Relaxed structures from a DFT study of Si substituting for Ti at the coincidence interface of C54 TiSi2(001) with Si-terminated 3C-SiC(111)

They can include metastable forms and reference structures, such as a clean host or a free molecule. Learned potentials proposed many of the starting structures, and made any amorphous part.

A periodic cell (Si65Ti31), relaxed in r2SCAN:
96
Lattice="9.5577 0 0 4.7789 8.228 8.5215 4.7789 -8.228 8.5215" pbc="T T T"
Ti 5.972 -2.037 2.131
Ti 10.746 -2.038 2.131
Si 3.583 -0.718 2.131
Si 8.361 -0.729 2.13
Si 5.973 0.732 2.132
Si 10.748 0.729 2.131
Ti 8.361 2.049 2.131
Ti 3.582 2.06 2.131
Ti 7.157 -4.073 4.284
Ti 11.916 -4.115 4.26
Si 4.769 -2.762 4.262
Si 9.552 -2.769 4.26
Si 7.168 -1.313 4.263
Si 11.942 -1.316 4.264
Ti 4.776 0.01 4.258
Ti 9.559 0.021 4.27
Si 7.166 1.345 4.259
Si 11.942 1.34 4.259
Si 4.775 2.791 4.26
Si 9.561 2.781 4.264
Ti 7.165 4.113 4.274
Ti 5.967 -6.155 6.394
Ti 10.732 -6.161 6.382
Si 8.362 -4.84 6.407
Si 13.122 -4.824 6.399
Si 5.964 -3.378 6.403
Si 10.737 -3.383 6.394
Ti 8.357 -2.054 6.389
Ti 13.134 -2.044 6.394
Si 5.972 -0.702 6.382
Si 10.761 -0.71 6.403
Si 8.36 0.734 6.384
Si 13.139 0.753 6.393
Ti 5.976 2.073 6.386
Ti 10.768 2.065 6.402
Si 3.582 3.385 6.384
Si 8.379 3.404 6.389
Si 10.761 4.845 6.395
Si 5.975 4.851 6.389
Ti 13.14 6.175 6.395
Ti 7.166 -8.22 8.528
Ti 11.94 -8.207 8.516
Si 9.556 -6.889 8.522
Si 14.334 -6.883 8.522
Si 7.165 -5.44 8.527
Si 11.937 -5.448 8.523
Ti 4.777 -4.119 8.517
Ti 9.56 -4.102 8.536
Si 7.169 -2.788 8.521
Si 11.948 -2.791 8.519
Si 4.796 -1.333 8.508
Si 9.558 -1.334 8.523
Ti 7.169 0.013 8.516
Si 4.81 1.335 8.493
Si 9.56 1.347 8.508
Si 7.17 2.799 8.514
Ti 4.78 4.144 8.514
Ti 9.583 4.112 8.533
Si 7.173 5.466 8.524
Si 11.948 5.458 8.527
Si 9.556 6.912 8.522
Si 14.332 6.91 8.523
Ti 11.973 0.013 8.563
Si 11.987 2.822 8.55
Ti 15.527 -2.069 10.65
Si 10.638 0.647 10.63
Si 13.154 1.534 10.618
Si 6.02 3.48 10.627
Si 5.973 -4.84 10.652
Si 10.751 -4.839 10.657
Si 13.139 -3.451 10.655
Si 8.361 -3.393 10.656
Ti 10.754 -2.066 10.657
Si 13.142 -0.967 10.651
Si 8.364 -0.753 10.654
Si 6.091 0.641 10.674
Ti 8.36 2.064 10.652
Si 10.703 3.48 10.691
Si 8.36 4.85 10.656
Si 13.136 4.914 10.659
Ti 14.308 0.019 12.738
Ti 16.72 -4.101 12.776
Si 9.554 -2.784 12.788
Si 14.332 -2.787 12.789
Si 11.928 -1.32 12.799
Si 16.721 -1.331 12.785
Ti 9.558 0.019 12.79
Si 11.93 1.374 12.786
Si 16.718 1.352 12.797
Si 9.544 2.801 12.798
Si 14.277 2.824 12.764
Ti 13.143 -2.043 14.911
Si 10.751 -0.701 14.92
Si 15.518 -0.708 14.901
Si 17.918 0.733 14.922
Si 13.135 0.753 14.908

A periodic cell (C28Si71Ti20), relaxed in r2SCAN with the first 23 atoms held:
119
Lattice="7.1153 4.1324 0 -7.1577 4.1324 0 -0.29 -1.2874 25.1803" pbc="T T T"
Si -1.06 2.913 21.237
Si 0.956 5.28 21.221
Si -0.024 -0.039 21.256
Si 2.013 2.316 21.264
Si -4.133 3.515 21.3
Si 4.022 4.667 21.301
Si -2.12 5.855 21.264
C 3.356 1.147 21.791
C 0.277 1.771 21.862
C -2.76 2.281 21.937
C -5.852 2.922 21.937
C 5.426 3.492 21.93
C 2.333 4.121 21.936
C -0.731 4.649 21.858
Ti -1.344 1.059 23.666
Si -1.376 4.418 23.725
Si 1.046 -0.406 23.824
Si 0.933 2.021 23.757
Si 5.71 2.688 23.832
Si -3.173 2.805 23.844
Si 2.775 3.618 23.831
Ti 0.907 5.341 23.764
Ti 3.352 1.139 23.972
Ti 0.04 4.448 0.622
Si -2.343 2.961 0.737
Ti -4.627 4.425 0.743
Ti 4.729 4.467 0.741
Si 0.107 1.708 0.777
Si 2.462 5.922 0.762
Si -0.009 7.187 0.8
Si 2.377 3.028 0.891
Si -2.286 5.878 0.894
Ti 0.083 0.301 2.923
Si -2.252 1.684 2.92
Si 2.474 1.664 2.921
Si -4.74 3.046 2.921
Si 0.023 3.047 2.856
Si 4.803 3.072 2.926
Ti -2.315 4.4 2.909
Ti 2.435 4.461 2.925
Si 0.094 5.809 2.871
Si -1.163 0.922 5.033
Ti 1.233 2.324 5.02
Si -5.862 3.707 5.044
Si -1.097 3.727 5.022
Si -3.548 5.068 5.043
Si 1.184 5.055 5.048
Ti -1.149 6.455 5.027
Ti -3.514 2.318 5.053
Si 3.638 3.705 5.055
Si 1.213 0.895 7.149
Ti -1.135 2.314 7.137
Si -1.179 5.041 7.137
Ti 3.621 2.304 7.199
Si -3.504 3.715 7.178
Si 1.29 3.697 7.152
Si 6.045 3.723 7.168
Si 3.601 5.025 7.19
Ti 1.236 6.435 7.193
Si 0.143 1.726 9.192
Si -2.38 2.914 9.261
Ti -4.764 4.323 9.347
Ti 0.04 4.338 9.284
Si -2.293 5.704 9.299
Si 2.458 5.684 9.315
Si -0.057 6.985 9.299
Si 2.369 2.943 9.373
Ti 4.847 4.298 9.362
Si -0.108 0.314 11.212
Si -2.46 1.59 11.428
Si 4.513 2.718 11.437
Ti -2.383 4.303 11.397
Si 0.124 5.599 11.448
Si 2.389 1.584 11.466
Si -4.496 2.851 11.453
Si -0.053 3.066 11.455
Ti 2.439 4.293 11.605
Si -0.023 0.022 13.691
Si 2.009 2.289 13.719
Si -1.05 3.017 13.716
Si 4.098 4.773 13.685
Si 0.903 5.367 13.726
Si -2.119 5.902 13.737
Si -4.11 3.545 13.753
C 2.328 4.145 14.212
C 0.291 1.781 14.337
C 5.411 3.551 14.329
C -2.74 2.388 14.39
C -5.83 2.981 14.358
C -0.739 4.755 14.412
C -3.788 5.317 14.42
Si 0.301 1.766 16.237
Si -5.828 2.959 16.248
Si 5.4 3.545 16.233
Si 2.331 4.133 16.185
Si -2.752 2.366 16.26
Si -0.74 4.732 16.277
Si -3.79 5.311 16.281
C -4.46 1.758 16.841
C 3.693 2.965 16.844
C 0.638 3.541 16.839
C 1.665 0.588 16.878
C -1.393 1.175 16.864
C -2.433 4.13 16.896
C -0.403 6.5 16.876
Si -4.45 1.744 18.746
Si 3.692 2.941 18.749
Si 0.632 3.517 18.737
Si 1.669 0.573 18.766
Si -1.396 1.158 18.753
Si -2.439 4.115 18.771
Si -0.409 6.487 18.754
C -0.03 -0.014 19.377
C 1.988 2.357 19.363
C -1.078 2.925 19.357
C -4.135 3.497 19.386
C 4.028 4.695 19.393
C 0.962 5.291 19.359
C -2.095 5.894 19.367

A periodic cell (C28Si71Ti20), relaxed in r2SCAN with the first 23 atoms held:
119
Lattice="7.1153 4.1324 0 -7.1577 4.1324 0 -0.29 -1.2874 25.1803" pbc="T T T"
Si -1.06 2.913 21.237
Si 0.956 5.28 21.221
Si -0.024 -0.039 21.256
Si 2.013 2.316 21.264
Si -4.133 3.515 21.3
Si 4.022 4.667 21.301
Si -2.12 5.855 21.264
C 3.356 1.147 21.791
C 0.277 1.771 21.862
C -2.76 2.281 21.937
C -5.852 2.922 21.937
C 5.426 3.492 21.93
C 2.333 4.121 21.936
C -0.731 4.649 21.858
Ti -1.344 1.059 23.666
Si -1.376 4.418 23.725
Si 1.046 -0.406 23.824
Si 0.933 2.021 23.757
Si 5.71 2.688 23.832
Si -3.173 2.805 23.844
Si 2.775 3.618 23.831
Ti 0.907 5.341 23.764
Ti 3.352 1.139 23.972
Ti 0.016 4.473 0.609
Si -2.366 2.985 0.725
Ti -4.646 4.458 0.736
Ti 4.704 4.499 0.718
Si 0.078 1.744 0.768
Si 2.435 5.95 0.75
Si -0.03 7.219 0.781
Si 2.353 3.063 0.878
Si -2.312 5.907 0.884
Si -0.089 3.095 2.839
Si -0.027 5.858 2.849
Ti -0.034 0.345 2.893
Si -2.365 1.725 2.889
Si 2.341 1.719 2.906
Si -4.867 3.1 2.888
Si 4.683 3.125 2.892
Ti -2.436 4.447 2.885
Ti 2.307 4.518 2.898
Si -1.283 1.002 4.983
Ti -3.637 2.424 4.989
Ti 1.104 2.42 5.014
Si -5.992 3.798 5.031
Si -1.225 3.817 4.993
Si 3.51 3.802 4.997
Si -3.689 5.159 5.002
Si 1.056 5.162 5.033
Ti -1.28 6.528 4.988
Si 1.011 1 7.147
Ti -1.325 2.41 7.065
Ti 3.395 2.433 7.129
Si -3.701 3.834 7.122
Si 5.837 3.803 7.083
Si -1.373 5.139 7.148
Si 3.346 5.166 7.069
Si 1.02 3.826 7.172
Ti 0.998 6.556 7.216
Si -2.644 2.916 9.091
Ti 4.514 4.42 9.143
Si -0.159 1.7 9.234
Si -2.516 5.957 9.157
Si 2.071 3.051 9.316
Si 2.254 5.794 9.308
Si -0.283 7.38 9.329
Ti -4.913 4.427 9.389
Ti -0.226 4.46 9.415
Si -2.536 4.443 11.011
Si 2.755 1.959 11.324
Si -2.348 1.209 11.397
Ti 5.349 2.788 11.432
Si 0.6 0.059 11.466
Si -4.485 2.876 11.524
Si -0.697 2.869 11.474
Ti 2.409 4.392 11.589
Si 0.356 5.759 11.591
Si 2.111 2.27 13.695
Si 4.201 4.697 13.712
Si -1.978 5.787 13.703
Si 0.143 -0.045 13.774
Si -0.917 2.917 13.802
Si -4.049 3.443 13.787
Si 1.009 5.281 13.823
C 5.523 3.479 14.317
C 2.449 4.084 14.259
C 0.428 1.723 14.398
C -2.636 2.316 14.383
C -3.698 5.232 14.361
C -5.729 2.88 14.463
C -0.646 4.655 14.451
Si 5.472 3.482 16.231
Si 2.411 4.08 16.22
Si 0.39 1.717 16.276
Si -2.679 2.308 16.265
Si -5.752 2.894 16.31
Si -0.672 4.669 16.301
Si -3.725 5.25 16.25
C 3.762 2.901 16.841
C 1.74 0.537 16.902
C -1.324 1.12 16.867
C -4.381 1.702 16.875
C 0.71 3.496 16.869
C -2.376 4.077 16.892
C -0.344 6.443 16.895
Si 1.715 0.545 18.781
Si -1.357 1.126 18.757
Si -4.403 1.711 18.766
Si 3.732 2.904 18.751
Si 0.672 3.49 18.753
Si -2.406 4.085 18.771
Si -0.375 6.457 18.766
C 0.006 -0.039 19.379
C 2.023 2.332 19.37
C -1.047 2.899 19.356
C -4.099 3.47 19.396
C 4.065 4.663 19.399
C 0.996 5.268 19.367
C -2.063 5.864 19.371

A periodic cell (C28Si71Ti20), relaxed in r2SCAN with the first 23 atoms held:
119
Lattice="7.1153 4.1324 0 -7.1577 4.1324 0 -0.29 -1.2874 25.1803" pbc="T T T"
Si -1.06 2.913 21.237
Si 0.956 5.28 21.221
Si -0.024 -0.039 21.256
Si 2.013 2.316 21.264
Si -4.133 3.515 21.3
Si 4.022 4.667 21.301
Si -2.12 5.855 21.264
C 3.356 1.147 21.791
C 0.277 1.771 21.862
C -2.76 2.281 21.937
C -5.852 2.922 21.937
C 5.426 3.492 21.93
C 2.333 4.121 21.936
C -0.731 4.649 21.858
Ti -1.344 1.059 23.666
Si -1.376 4.418 23.725
Si 1.046 -0.406 23.824
Si 0.933 2.021 23.757
Si 5.71 2.688 23.832
Si -3.173 2.805 23.844
Si 2.775 3.618 23.831
Ti 0.907 5.341 23.764
Ti 3.352 1.139 23.972
Ti 0.053 4.479 0.622
Si -2.337 2.994 0.744
Ti -4.62 4.455 0.748
Ti 4.739 4.5 0.741
Si 0.116 1.739 0.783
Si 2.475 5.952 0.759
Si -0.006 7.222 0.801
Si 2.384 3.061 0.894
Si -2.277 5.903 0.898
Ti 0.076 0.342 2.933
Si -2.259 1.737 2.915
Si 2.458 1.71 2.926
Si -4.75 3.078 2.922
Si 0.014 3.091 2.866
Si 4.79 3.113 2.924
Ti -2.321 4.445 2.929
Ti 2.421 4.507 2.929
Si 0.095 5.856 2.867
Si -1.183 1 5.033
Ti 1.239 2.403 5.04
Si -5.84 3.776 5.05
Si -1.085 3.796 5.045
Ti -1.149 6.513 5.025
Ti -3.501 2.41 5.065
Si 3.657 3.808 5.061
Si 1.186 5.136 5.067
Si -3.555 5.171 5.054
Si 6.155 3.769 7.095
Si 1.22 0.98 7.16
Ti -1.128 2.368 7.176
Ti 3.641 2.451 7.237
Si -3.546 3.831 7.176
Si 1.282 3.788 7.181
Si -1.186 5.146 7.174
Si 3.471 5.165 7.173
Ti 1.201 6.527 7.275
Si 4.833 4.238 9.015
Si 0.252 1.863 9.201
Si -2.382 3.123 9.19
Ti 0.032 4.436 9.327
Si 2.327 3.046 9.416
Ti -4.744 4.475 9.413
Si -2.352 5.78 9.356
Si 2.337 5.85 9.449
Si -0.021 7.171 9.473
Si -2.534 1.577 11.199
Si 0.508 0.549 11.287
Si 3.113 1.953 11.423
Ti -2.265 4.263 11.364
Si -4.487 3.001 11.533
Si 0.043 3.035 11.461
Ti 5.419 3.307 11.508
Si 0.093 5.634 11.56
Ti 2.328 4.404 11.684
Si 0.038 -0.031 13.689
Si 2.049 2.312 13.667
Si -1.017 2.964 13.716
Si 4.083 4.736 13.663
Si -2.1 5.774 13.685
Si -4.123 3.507 13.779
Si 0.931 5.33 13.802
C 5.418 3.484 14.232
C 0.334 1.743 14.319
C 2.354 4.122 14.258
C -2.718 2.339 14.35
C -5.819 2.933 14.42
C -0.716 4.69 14.435
C -3.792 5.278 14.405
Si 0.325 1.734 16.227
Si -2.74 2.325 16.241
Si 5.406 3.497 16.191
Si 2.346 4.105 16.203
Si -5.819 2.927 16.281
Si -0.73 4.688 16.287
Si -3.788 5.28 16.268
C -1.38 1.132 16.831
C 3.707 2.932 16.834
C 0.651 3.507 16.847
C 1.675 0.561 16.887
C -4.445 1.73 16.853
C -2.43 4.093 16.884
C -0.404 6.466 16.872
Si -1.391 1.134 18.738
Si 3.702 2.921 18.746
Si 0.638 3.497 18.74
Si 1.676 0.559 18.771
Si -4.441 1.727 18.752
Si -2.438 4.093 18.765
Si -0.41 6.469 18.753
C -1.075 2.905 19.349
C -0.026 -0.03 19.373
C 1.996 2.343 19.364
C -4.13 3.482 19.389
C 4.035 4.678 19.39
C 0.965 5.277 19.356
C -2.092 5.874 19.365

A periodic cell (C28Si71Ti20), relaxed in r2SCAN with the first 23 atoms held:
119
Lattice="7.1153 4.1324 0 -7.1577 4.1324 0 -0.29 -1.2874 25.1803" pbc="T T T"
Si -1.06 2.913 21.237
Si 0.956 5.28 21.221
Si -0.024 -0.039 21.256
Si 2.013 2.316 21.264
Si -4.133 3.515 21.3
Si 4.022 4.667 21.301
Si -2.12 5.855 21.264
C 3.356 1.147 21.791
C 0.277 1.771 21.862
C -2.76 2.281 21.937
C -5.852 2.922 21.937
C 5.426 3.492 21.93
C 2.333 4.121 21.936
C -0.731 4.649 21.858
Ti -1.344 1.059 23.666
Si -1.376 4.418 23.725
Si 1.046 -0.406 23.824
Si 0.933 2.021 23.757
Si 5.71 2.688 23.832
Si -3.173 2.805 23.844
Si 2.775 3.618 23.831
Ti 0.907 5.341 23.764
Ti 3.352 1.139 23.972
Ti 0.052 4.52 0.611
Si -2.331 3.026 0.733
Ti -4.615 4.496 0.735
Ti 4.734 4.538 0.72
Si 2.467 5.988 0.747
Si 0.106 1.785 0.766
Si -0.005 7.263 0.785
Si 2.38 3.101 0.879
Si -2.28 5.947 0.883
Si -0.034 3.154 2.84
Ti 0.025 0.402 2.897
Si -2.312 1.772 2.893
Si 2.412 1.767 2.905
Si -4.812 3.147 2.893
Si 4.743 3.175 2.9
Ti -2.382 4.5 2.892
Ti 2.367 4.564 2.9
Si 0.031 5.911 2.851
Si -1.201 1.105 4.991
Ti -3.556 2.519 4.996
Ti 1.188 2.499 4.994
Si -5.9 3.896 5.031
Si -1.148 3.916 5.002
Si 3.587 3.885 5.015
Si 1.143 5.245 5.029
Si -3.607 5.253 5.028
Ti -1.193 6.621 4.997
Si 1.132 1.111 7.149
Ti -1.229 2.524 7.083
Si 1.143 3.899 7.13
Si 5.945 3.923 7.085
Si 3.452 5.267 7.075
Ti 3.527 2.533 7.181
Si -3.62 3.919 7.151
Si -1.311 5.255 7.154
Ti 1.084 6.653 7.189
Ti 4.679 4.577 9.126
Si -0.054 1.8 9.221
Si -2.48 3.15 9.187
Si 2.187 3.214 9.307
Ti -0.083 4.588 9.299
Si 2.317 5.846 9.259
Si -2.41 6.02 9.341
Si -0.206 7.456 9.335
Ti -4.804 4.59 9.406
Si -1.763 1.795 11.121
Ti -2.296 4.48 11.341
Si 3.352 4.575 11.349
Si 0.717 0.105 11.42
Si -4.393 2.936 11.447
Si 2.805 2.124 11.451
Si 0.152 3.183 11.455
Si 0.453 5.696 11.555
Ti 5.493 3.167 11.671
Si 2.098 2.253 13.741
Si -0.949 2.91 13.719
Si 4.066 4.65 13.705
Si -2.032 5.707 13.741
Si 0.118 -0.094 13.754
Si -4.061 3.442 13.775
Si 0.987 5.227 13.803
C 5.465 3.434 14.237
C -2.67 2.27 14.341
C 0.379 1.681 14.355
C -5.746 2.849 14.436
C 2.383 4.039 14.358
C -3.74 5.202 14.427
C -0.666 4.624 14.472
Si -2.707 2.276 16.245
Si 5.439 3.452 16.206
Si 0.353 1.688 16.255
Si -5.771 2.869 16.294
Si 2.372 4.047 16.252
Si -0.694 4.635 16.309
Si -3.751 5.221 16.287
C -1.353 1.087 16.846
C 1.706 0.512 16.901
C -4.406 1.681 16.879
C 3.744 2.876 16.856
C 0.675 3.457 16.886
C -2.397 4.042 16.9
C -0.368 6.423 16.878
Si -1.375 1.107 18.748
Si 1.695 0.53 18.78
Si -4.418 1.701 18.765
Si 3.725 2.888 18.756
Si 0.652 3.467 18.759
Si -2.419 4.062 18.775
Si -0.39 6.443 18.757
C -0.01 -0.053 19.378
C 2.013 2.318 19.372
C -1.062 2.878 19.361
C -4.114 3.459 19.4
C 4.052 4.651 19.4
C 0.982 5.254 19.364
C -2.072 5.847 19.372

A periodic cell (C28Si71Ti20), relaxed in r2SCAN with the first 23 atoms held:
119
Lattice="7.1153 4.1324 0 -7.1577 4.1324 0 -0.29 -1.2874 25.1803" pbc="T T T"
Si -1.06 2.913 21.237
Si 0.956 5.28 21.221
Si -0.024 -0.039 21.256
Si 2.013 2.316 21.264
Si -4.133 3.515 21.3
Si 4.022 4.667 21.301
Si -2.12 5.855 21.264
C 3.356 1.147 21.791
C 0.277 1.771 21.862
C -2.76 2.281 21.937
C -5.852 2.922 21.937
C 5.426 3.492 21.93
C 2.333 4.121 21.936
C -0.731 4.649 21.858
Ti -1.344 1.059 23.666
Si -1.376 4.418 23.725
Si 1.046 -0.406 23.824
Si 0.933 2.021 23.757
Si 5.71 2.688 23.832
Si -3.173 2.805 23.844
Si 2.775 3.618 23.831
Ti 0.907 5.341 23.764
Ti 3.352 1.139 23.972
Ti 0.039 4.489 0.618
Si -2.348 3 0.739
Ti -4.627 4.47 0.747
Ti 4.723 4.513 0.731
Si 0.1 1.749 0.779
Si 2.459 5.961 0.759
Si -0.017 7.238 0.795
Si 2.369 3.076 0.889
Si -2.288 5.923 0.891
Si -0.036 3.103 2.849
Ti 0.022 0.359 2.929
Si -2.315 1.744 2.915
Si 2.402 1.736 2.926
Si -4.805 3.109 2.918
Si 4.721 3.138 2.911
Ti -2.384 4.465 2.902
Ti 2.364 4.529 2.923
Si 0.035 5.877 2.861
Si -1.226 1.034 5.027
Ti -3.571 2.439 5.045
Ti 1.167 2.437 5.04
Si -1.141 3.847 5.001
Si -3.623 5.185 5.039
Ti -1.207 6.572 5.001
Si -5.918 3.786 5.067
Si 3.575 3.837 5.053
Si 1.105 5.171 5.068
Ti -1.211 2.453 7.124
Si 5.961 3.831 7.136
Si -1.424 5.213 7.056
Si 1.16 1.003 7.156
Ti 3.51 2.463 7.226
Si -3.605 3.831 7.178
Si 1.242 3.839 7.182
Si 3.455 5.186 7.169
Ti 1.09 6.538 7.309
Si -0.439 4.247 8.966
Si 0.025 1.611 9.206
Si -2.584 2.928 9.226
Ti 4.713 4.5 9.23
Ti -4.715 4.484 9.404
Si -2.416 6.034 9.384
Si 2.345 3.037 9.484
Si 2.36 5.847 9.455
Si -0.099 7.446 9.505
Si 0.309 3.056 11.195
Ti -1.968 4.364 11.242
Si -2.285 1.652 11.406
Si 0.328 5.599 11.404
Si 0.804 0.448 11.452
Si 3.184 1.887 11.457
Si -4.255 3.076 11.545
Ti 5.53 3.235 11.701
Ti 2.534 4.406 11.691
Si 0.118 -0.068 13.734
Si 2.094 2.266 13.672
Si -1.028 2.911 13.675
Si 4.154 4.714 13.725
Si -2.058 5.727 13.704
Si -4.077 3.466 13.818
Si 0.99 5.314 13.763
C 5.48 3.446 14.247
C 0.363 1.73 14.307
C 2.405 4.089 14.25
C -2.685 2.312 14.414
C -0.661 4.644 14.395
C -3.748 5.24 14.418
C -5.76 2.891 14.454
Si 0.35 1.721 16.225
Si 5.444 3.472 16.2
Si 2.379 4.084 16.204
Si -2.709 2.305 16.275
Si -5.781 2.896 16.299
Si -0.692 4.658 16.266
Si -3.757 5.257 16.277
C -1.348 1.109 16.843
C 3.739 2.911 16.837
C 0.682 3.488 16.846
C 1.701 0.543 16.888
C -4.413 1.703 16.874
C -2.394 4.078 16.89
C -0.373 6.437 16.87
Si -1.37 1.12 18.745
Si 3.72 2.91 18.748
Si 0.655 3.486 18.74
Si 1.692 0.548 18.771
Si -4.423 1.712 18.763
Si -2.417 4.084 18.768
Si -0.393 6.452 18.753
C -0.009 -0.044 19.374
C 2.011 2.333 19.364
C -1.059 2.894 19.351
C -4.114 3.473 19.389
C 4.052 4.666 19.396
C 0.979 5.265 19.36
C -2.077 5.865 19.368

A periodic cell (C28Si71Ti20), relaxed in r2SCAN with the first 23 atoms held:
119
Lattice="7.1153 4.1324 0 -7.1577 4.1324 0 -0.29 -1.2874 25.1803" pbc="T T T"
Si -1.06 2.913 21.237
Si 0.956 5.28 21.221
Si -0.024 -0.039 21.256
Si 2.013 2.316 21.264
Si -4.133 3.515 21.3
Si 4.022 4.667 21.301
Si -2.12 5.855 21.264
C 3.356 1.147 21.791
C 0.277 1.771 21.862
C -2.76 2.281 21.937
C -5.852 2.922 21.937
C 5.426 3.492 21.93
C 2.333 4.121 21.936
C -0.731 4.649 21.858
Ti -1.344 1.059 23.666
Si -1.376 4.418 23.725
Si 1.046 -0.406 23.824
Si 0.933 2.021 23.757
Si 5.71 2.688 23.832
Si -3.173 2.805 23.844
Si 2.775 3.618 23.831
Ti 0.907 5.341 23.764
Ti 3.352 1.139 23.972
Ti 0.083 4.51 0.62
Si -2.304 3.012 0.743
Ti -4.588 4.477 0.739
Ti 4.768 4.524 0.74
Si 0.141 1.766 0.772
Si 2.506 5.977 0.755
Si 0.025 7.245 0.801
Si 2.414 3.09 0.896
Si -2.252 5.933 0.888
Ti 0.154 0.372 2.917
Si 2.533 1.735 2.912
Si -2.175 1.757 2.914
Si -4.682 3.115 2.926
Si 0.087 3.123 2.858
Si 4.879 3.146 2.92
Ti -2.245 4.472 2.898
Ti 2.492 4.542 2.933
Si 0.161 5.888 2.873
Si -1.044 1.027 5.029
Ti -3.41 2.462 5.049
Ti 1.327 2.451 5.019
Si 3.73 3.823 5.027
Si -0.996 3.872 5.017
Si -3.473 5.184 5.021
Ti -1.061 6.565 5.039
Si -5.754 3.842 5.07
Si 1.283 5.22 5.091
Ti -1.02 2.443 7.104
Si 1.386 3.841 7.146
Si 3.739 5.165 7.132
Si 1.438 1.053 7.175
Ti 3.763 2.459 7.16
Si 6.226 3.831 7.161
Si -3.352 3.893 7.165
Si -1.114 5.176 7.205
Ti 1.388 6.613 7.336
Si 0.218 1.834 9.181
Ti 4.942 4.427 9.236
Si -2.104 2.925 9.263
Si 2.445 3.013 9.332
Ti 0.159 4.438 9.306
Si 2.596 5.507 9.314
Si -4.498 3.921 9.435
Si -2.231 5.923 9.404
Si -0.105 7.061 9.466
Si 0.369 0.524 11.209
Ti -2.425 4.271 11.338
Si -2.498 1.56 11.373
Si 2.951 1.898 11.463
Si -0.059 3.078 11.459
Si 0.004 5.595 11.534
Si -4.556 2.78 11.551
Ti 2.293 4.316 11.678
Ti 5.321 3.248 11.802
Si -0.035 -0.048 13.697
Si 1.99 2.305 13.681
Si -1.087 2.958 13.708
Si 4.03 4.721 13.701
Si -2.159 5.729 13.738
Si -4.163 3.482 13.777
Si 0.87 5.31 13.791
C 0.273 1.728 14.307
C 5.355 3.453 14.262
C 2.295 4.112 14.276
C -2.769 2.327 14.382
C -5.868 2.921 14.4
C -3.856 5.248 14.414
C -0.762 4.668 14.455
Si 0.283 1.721 16.224
Si 5.367 3.481 16.199
Si 2.305 4.094 16.214
Si -2.777 2.315 16.259
Si -5.854 2.915 16.274
Si -0.763 4.673 16.298
Si -3.829 5.263 16.276
C -1.414 1.119 16.838
C 3.671 2.917 16.839
C 1.636 0.548 16.887
C -4.481 1.72 16.86
C 0.617 3.491 16.855
C -2.463 4.084 16.895
C -0.434 6.455 16.873
Si -1.41 1.127 18.742
Si 3.681 2.913 18.748
Si 0.618 3.487 18.744
Si 1.654 0.551 18.772
Si -4.462 1.721 18.756
Si -2.458 4.087 18.772
Si -0.427 6.463 18.754
C -0.043 -0.036 19.375
C 1.979 2.335 19.366
C -1.092 2.898 19.353
C -4.148 3.477 19.391
C 4.017 4.672 19.391
C 0.948 5.269 19.358
C -2.107 5.869 19.367

A slab (C28Si71Ti20, net moment 1 μB), relaxed in r2SCAN with the first 23 atoms held:
119
Lattice="7.1153 4.1324 0 -7.1577 4.1324 0 0 0 36.32" pbc="T T F"
Si 2.013 2.316 14.02
Si -1.06 2.913 13.993
Si 0.956 5.28 13.977
Si -2.12 5.855 14.02
Si -0.066 8.226 14.012
Si -4.133 3.515 14.056
Si 4.022 4.667 14.057
C -3.802 5.279 14.547
C 0.277 1.771 14.618
C -0.731 4.649 14.614
C -2.76 2.281 14.693
C 5.426 3.492 14.686
C 2.333 4.121 14.692
C 1.263 7.054 14.693
Ti -1.344 1.059 16.422
Si 0.933 2.021 16.514
Si -1.376 4.418 16.481
Ti 0.907 5.341 16.52
Si -3.173 2.805 16.6
Si 2.775 3.618 16.587
Si -6.112 3.726 16.58
Si -1.448 6.82 16.588
Ti -3.806 5.271 16.728
Si 2.006 2.319 6.503
Si -1.057 2.916 6.505
Si -4.111 3.499 6.5
Si 4.035 4.677 6.502
Si 0.969 5.273 6.505
Si -2.088 5.854 6.501
Si -0.062 8.227 6.504
C 0.305 1.733 7.104
C -2.752 2.316 7.103
C 5.397 3.494 7.098
C 2.333 4.092 7.1
C -0.727 4.682 7.111
C -3.789 5.272 7.102
C 1.302 7.046 7.102
Si 0.304 1.729 9.001
Si -2.755 2.318 9
Si 5.394 3.498 8.995
Si 2.332 4.09 8.998
Si -0.732 4.683 9.003
Si -3.791 5.273 9
Si 1.302 7.044 9
C -1.395 1.135 9.617
C 3.696 2.912 9.617
C 0.63 3.503 9.615
C -2.432 4.092 9.62
C -5.486 4.682 9.622
C 2.664 5.857 9.62
C -0.396 6.454 9.615
Si -1.398 1.135 11.507
Si 3.695 2.909 11.511
Si 0.625 3.494 11.501
Si -2.439 4.093 11.512
Si -5.484 4.684 11.517
Si 2.671 5.859 11.512
Si -0.404 6.46 11.501
C 1.986 2.336 12.121
C -1.083 2.905 12.113
C -4.131 3.482 12.143
C 0.964 5.273 12.118
C -2.089 5.87 12.121
C -0.07 8.229 12.126
C 4.029 4.672 12.152
Ti -0.23 3.203 18.558
Si -0.168 0.467 18.715
Si -2.612 1.713 18.68
Ti -4.901 3.177 18.684
Ti 4.454 3.22 18.679
Si 2.184 4.673 18.694
Si -0.288 5.939 18.738
Si 2.1 1.777 18.827
Si -2.562 4.632 18.83
Si -0.263 1.814 20.799
Ti -2.601 3.167 20.848
Si -0.192 4.58 20.806
Ti 2.149 3.229 20.854
Si -4.972 4.566 20.862
Si 4.579 4.585 20.864
Si 2.089 5.944 20.863
Si -2.639 5.969 20.865
Ti -0.247 7.335 20.859
Ti 0.964 1.135 22.968
Si -1.369 2.538 22.971
Si 3.363 2.522 22.982
Si -3.816 3.875 22.98
Si 0.917 3.861 22.973
Si 5.685 3.867 22.979
Ti -1.416 5.263 22.968
Ti 3.332 5.265 22.998
Si 0.98 6.663 22.978
Ti -1.416 1.136 25.097
Si 1.002 2.538 25.089
Si -3.778 2.551 25.116
Si 3.327 3.848 25.116
Si -6.22 3.863 25.108
Si -1.454 3.861 25.089
Ti -3.805 5.265 25.111
Ti 0.964 5.263 25.095
Si -1.388 6.667 25.108
Si -0.142 0.593 27.199
Si -2.623 1.82 27.239
Si 2.139 1.812 27.242
Ti -0.227 3.2 27.243
Si -2.591 4.588 27.243
Si 2.171 4.577 27.233
Si -0.307 5.807 27.198
Ti -5.019 3.205 27.289
Ti 4.57 3.196 27.288
Si -0.256 7.333 29.082
Ti -2.641 3.205 29.38
Ti 2.197 3.196 29.38
Si -4.908 4.736 29.378
Si 4.478 4.746 29.369
Si -2.692 5.802 29.381
Si 2.195 5.78 29.356
Si -0.239 1.995 29.508
Si -0.201 4.409 29.508
